Relaxed surfaces of LiZr15ScHf4O39 (P1)

Miller indices refer to the conventional cell with roughly a = 7.4 Å, b = 7.4 Å, c = 14.4 Å, alpha = 100.9°, beta = 81.0°, gamma = 114.2°. A slab's termination, or an adsorbate's site, needn't be the most stable one. Unless it was free, the lattice is the bulk crystal's, which may come from another functional.

A (011) slab (8 Hf, 2 Li, 78 O, 2 Sc and 30 Zr atoms), relaxed in r2SCAN with the first 47 atoms held:
120
Lattice="7.3546 0 0 2.0178 16.6207 0 0 0 27.356" pbc="T T F"
O 7.619 4.017 11.441
Zr 2.403 12.571 11.637
O 6.012 8.487 11.808
Hf 7.888 9.724 11.889
O 2.463 10.457 11.929
O 4.4 12.169 11.979
Zr 6.321 12.915 11.986
O 3.484 5.838 12.123
O 8.214 14.142 12.085
Li 6.243 2.692 12.347
Hf 4.46 10.053 12.289
O 4.57 1.966 12.48
O 5.343 14.766 12.519
Zr 5.419 6.64 12.774
O 1.727 2.458 12.917
O 6.377 10.862 12.917
Zr 3.532 3.798 13.038
O 5.476 4.493 13.034
Zr 1.994 7.02 13.134
O 7.417 6.307 13.161
O 3.871 8.245 13.237
O 8.504 16.517 13.271
Sc 7.528 4.28 13.506
O 8.354 8.853 13.687
O 2.176 12.638 13.67
Zr 1.047 0.739 13.915
O 2.065 4.965 14.085
O 6.639 13.227 14.118
Zr 8.556 14.473 14.215
O 3.122 15.211 14.197
O 3.045 0.307 14.258
Zr 4.959 1.034 14.322
O 6.847 2.307 14.287
O 4.137 10.604 14.443
Zr 5.11 14.797 14.565
O 3.981 2.887 14.844
O 5.135 6.698 14.805
Hf 6.048 11.406 15.074
O 7.036 15.633 15.223
O 2.292 7.313 15.276
Zr 4.192 8.532 15.402
O 6.105 9.292 15.406
O 8.047 11.02 15.42
Hf 2.621 11.743 15.466
O 4.499 12.978 15.543
O 7.084 4.623 15.65
Zr 8.114 8.891 15.722
O 4.221 12.666 7.543
O 5.204 9.091 7.873
O 8.133 13.091 7.941
Zr 6.019 13.474 8.223
O 2.242 9.716 8.299
Zr 4.214 10.656 8.427
O 6.207 11.509 8.592
Zr 2.74 14.016 8.633
O 4.58 15.044 8.555
O 7.245 6.982 8.773
Zr 8.212 11.171 8.926
O 0.729 3.202 9.031
O 8.962 15.587 9.011
O 3.763 7.298 9.34
Hf 1.705 7.792 9.33
O 5.218 3.837 9.443
O 2.653 12.083 9.527
O 1.877 5.687 9.556
Hf 5.685 8.127 9.588
Zr 7.262 4.857 9.654
O 7.54 9.365 9.814
O 2.81 1.083 9.911
Zr 3.836 5.292 10.081
O 6.051 13.778 10.157
O 4.603 9.917 10.257
Zr 4.612 1.929 10.428
O 5.675 6.162 10.639
Zr 4.906 15.682 10.592
O 6.81 16.447 10.648
Zr 1.268 2.229 10.712
O 3.073 14.383 10.696
O 6.667 1.516 10.822
O 3.162 3.486 10.945
O 7.836 11.717 10.957
Zr 8.804 15.956 10.994
O 1.608 7.915 11.31
O 1.164 0.937 15.98
O 8.923 13.532 16.034
Zr 1.503 5.574 16.212
O 2.679 9.73 16.387
Zr 7.357 2.503 16.558
O 7.416 7.1 16.643
O 5.592 1.532 16.669
O 4.825 15.292 16.714
Zr 3.606 2.429 16.763
Zr 5.578 5.874 16.765
O 1.892 3.651 16.867
O 5.951 11.577 17.093
O 4.346 7.512 17.167
Zr 6.75 16.201 17.231
O 4.55 4.268 17.358
O 3.014 12.106 17.533
O 8.766 15.76 17.648
O 7.882 9.393 17.792
Hf 4.878 13.34 17.764
Zr 3.344 16.505 17.806
Hf 8.845 13.659 18.008
O 6.803 14.18 17.997
O 3.313 0.85 18.114
O 1.744 5.987 18.203
O 0.514 1.646 18.299
Li 2.873 4.568 18.425
Zr 2.367 10.279 18.44
O 6.044 6.422 18.746
O 4.374 9.919 18.676
O 3.308 14.469 18.656
Zr 7.818 7.56 18.753
Zr 6.325 10.795 18.926
O 8.312 11.737 19.04
Sc 4.56 8.015 19.115
O 2.361 8.424 19.436
O 5.343 12.365 19.483
O 6.404 8.8 19.801

A (010) slab (8 Hf, 2 Li, 78 O, 2 Sc and 30 Zr atoms), relaxed in r2SCAN with the first 54 atoms held:
120
Lattice="7.3546 0 0 -2.2771 14.262 0 0 0 29.692" pbc="T T F"
O 5.476 0.632 11.781
O 4.57 12.388 12.042
Sc 0.173 0.246 12.126
O 6.012 4.78 12.276
Zr 5.419 2.7 12.412
O 0.062 2.239 12.63
O 0.483 8.101 12.839
O 1.704 12.692 12.786
O 2.065 0.638 12.933
Zr 1.994 2.902 12.895
Hf 0.533 5.878 12.85
O -1.514 10.295 12.927
O 2.463 6.532 13.183
Hf 4.46 6.017 13.349
O 3.871 3.98 13.484
O 3.014 10.684 13.643
Zr 2.403 8.584 13.772
O 4.4 8.078 13.921
O 1 4.355 14.142
Zr 4.887 11.779 14.145
Zr -1.034 8.757 14.23
O 4.807 13.954 14.225
O 5.135 1.931 14.292
O -0.978 6.503 14.251
O -0.546 12.448 14.489
Zr 1.46 11.907 14.669
O 0.86 9.839 14.817
Zr 1.628 0.243 15.02
O 2.292 2.303 14.972
O 1.381 13.97 15.359
O 4.137 5.65 15.542
O 5.343 10.234 15.467
Zr 5.614 0.387 15.585
Zr 4.192 3.367 15.58
O 2.176 7.822 15.658
O 6.105 4.06 15.891
Zr 0.759 3.565 16.018
O 0.152 1.493 16.139
O -0.716 8.18 16.306
Hf 6.048 6.128 16.443
O 0.692 5.635 16.604
O 4.559 1.778 16.856
O 2.671 4.063 16.942
Hf 2.621 6.277 16.938
Zr 1.201 9.28 16.898
O 1.15 11.531 16.862
O -0.767 13.743 16.977
Li 3.183 0.2 17.149
O 3.122 9.962 17.181
Zr 5.11 9.435 17.35
O 4.499 7.376 17.508
O 3.745 14.017 17.576
Zr 3.065 12.041 17.793
O 5.063 11.508 17.932
O 0.74 1.363 7.523
O 0.736 13.346 7.529
O 5.181 1.696 8.224
O 4.399 13.296 8.202
Zr 2.417 13.918 8.362
Zr -0.993 14.005 8.502
Zr -0.062 2.514 8.893
O -0.104 4.738 8.933
O 1.923 3.306 9.008
O 5.168 6.966 8.958
Zr 3.811 2.672 9.452
O 3.185 0.652 9.559
O 2.279 7.393 9.594
O 3.77 4.787 9.712
Hf 1.73 5.267 9.757
Li 4.305 12.519 9.83
O 0.444 1.037 10.13
Hf 5.697 5.423 10.142
Zr 4.318 8.25 10.12
O 4.25 10.545 10.18
O 2.412 12.841 10.174
O 5.687 3.187 10.287
O -1.029 9.032 10.295
O -0.839 12.829 10.322
O 0.202 6.457 10.841
Zr 0.89 8.437 10.755
O 0.854 10.557 11.003
Zr -1.209 10.99 11.054
O 3.491 2.265 11.511
O 4.747 6.858 11.496
Zr 1.367 14.245 11.501
O 1.579 4.471 11.584
O 2.752 9 11.642
Zr 2.746 11.195 11.553
O 0.463 3.192 18.127
O 1.591 7.702 18.203
Zr 0.436 0.968 18.275
O 5.789 5.317 18.289
O -0.302 9.914 18.298
Zr -0.359 12.194 18.311
O 2.386 1.568 18.671
Sc 4.549 1.209 18.89
O 2.97 5.707 18.936
O 1.545 13.336 18.856
Zr 2.337 3.679 19.02
O 4.243 3.143 19.48
O 4.808 8.981 19.487
O -1.425 13.599 19.532
O 6.377 1.725 19.584
Hf 4.827 6.713 19.649
O 2.687 11.044 19.607
Zr 6.263 3.912 19.662
Hf 1.423 6.889 20.026
O -0.609 7.4 20.054
O 0.916 4.777 20.185
O -0.111 11.56 20.342
Zr -0.677 9.51 20.364
O 5.375 5.208 20.827
O 1.228 8.863 20.81
O 3.263 7.421 20.874
Zr 3.248 9.582 20.924
Zr 1.922 12.391 21.061
Zr -1.846 12.538 21.199
O 3.633 13.321 21.297
O 5.223 10.432 21.563
O 2.416 10.901 22.181

A (10-1) slab (8 Hf, 2 Li, 78 O, 2 Sc and 30 Zr atoms), relaxed in r2SCAN with the first 48 atoms held:
120
Lattice="7.4479 0 0 1.6963 16.2202 0 0 0 28.1516" pbc="T T F"
Li 0.429 2.781 11.652
O 1.499 4.519 11.986
O 1.513 7.119 12.126
Zr 2.299 9.035 12.056
O 2.142 1.729 12.166
Zr 7.267 5.976 12.253
O 4.003 7.76 12.426
Zr 5.698 8.925 12.352
O 3.34 13.174 12.433
Zr 3.192 5.843 12.514
O 7.785 9.817 12.51
O 3.97 10.323 12.594
Zr 5.489 3.213 13.234
O 6.457 14.982 13.176
O 4.713 1.297 13.312
O 7.084 12.123 13.339
O 2.635 15.482 13.258
Zr 2.995 0.18 13.411
O 7.246 1.987 13.507
O 3.57 4.017 13.64
O 6.504 7.361 13.593
Zr 6.444 0.088 13.702
Sc 1.562 3.081 13.687
O 7.04 4.562 13.79
O 2.187 9.168 14.308
O 5.819 9.674 14.417
Hf 2.931 13.61 14.405
O 2.797 6.255 14.497
O 2.152 11.711 14.513
Zr 7.899 10.573 14.561
Hf 6.349 13.502 14.697
O 2.314 1.53 14.812
O 4.64 12.362 14.763
Zr 3.856 10.455 14.876
O 8.416 14.366 14.872
O 4.587 14.886 14.958
O 5.351 3.316 15.489
O 1.563 3.86 15.631
Zr 6.117 7.798 15.556
O 6.026 0.467 15.682
Zr 3.578 4.663 15.67
O 5.297 5.872 15.729
O 7.813 6.515 15.926
Zr 2.067 7.664 15.851
O 7.15 11.938 15.918
Zr 7.035 4.597 16.041
O 4.128 8.541 16.032
O 7.796 9.053 16.135
O 2.705 8.687 7.549
O 5.19 5.851 8.484
O 5.831 2.798 8.625
O 1.457 6.122 8.555
O 5.211 8.324 8.639
O 7.649 8.857 8.643
Zr 3.4 7.228 8.675
Hf 1.982 10.018 8.863
Hf 5.946 10.167 8.873
O 4.01 10.895 8.959
Zr 6.851 6.999 9.054
O 7.651 11.314 9.065
O 0.925 0.129 9.681
O 4.592 0.33 9.731
O 3.324 3.152 9.731
Zr 6.506 1.384 9.78
Zr 1.688 4.517 9.848
O 0.893 2.611 9.858
Zr 5.112 4.242 9.86
O 3.215 13.421 9.877
O 2.655 8.52 10.079
Zr 2.561 1.252 10.24
O 7.118 5.186 10.236
O 3.375 5.674 10.343
O 5.862 10.385 10.82
O 5.823 12.947 10.832
O 2.027 10.889 10.873
Hf 3.986 11.957 10.921
O 6.482 7.553 10.965
O 8.215 13.619 11.111
Zr 2.527 14.754 11.138
Zr 6.521 14.911 11.051
O 5.982 2.749 11.221
Hf 7.536 11.728 11.288
O 4.572 15.63 11.405
O 8.197 16.123 11.472
O 2.844 13.725 16.579
O 6.465 14.254 16.661
O 3.297 10.85 16.816
Zr 1.825 1.904 16.905
Hf 8.513 15.105 16.947
O 2.824 16.202 17.046
O 2.88 6.118 17.103
Hf 4.52 14.935 17.066
Zr 5.357 1.68 17.242
O 7.316 2.727 17.214
O 3.525 0.633 17.324
O 3.544 3.258 17.277
Li 4.701 6.428 17.506
O 5.94 7.88 17.832
Zr 6.729 12.392 17.86
O 6.949 5.148 18.067
O 5.956 10.486 18.134
O 6.119 0.19 18.241
Zr 7.643 9.121 18.243
Zr 4.186 9.449 18.207
Zr 2.694 12.208 18.185
O 4.752 13.304 18.318
O 8.391 13.529 18.345
O 8.362 11.029 18.417
O 1.797 2.394 19.006
Zr 2.373 6.705 19.039
O 5.405 2.758 19.171
Zr 3.536 3.638 19.244
O 4.334 5.489 19.174
Zr 7.458 3.601 19.29
O 3.52 10.909 19.384
O 3.746 8.014 19.54
Sc 6.238 6.336 19.578
O 7.979 7.63 19.596
O 1.852 4.818 19.693
O 6.741 4.826 20.646
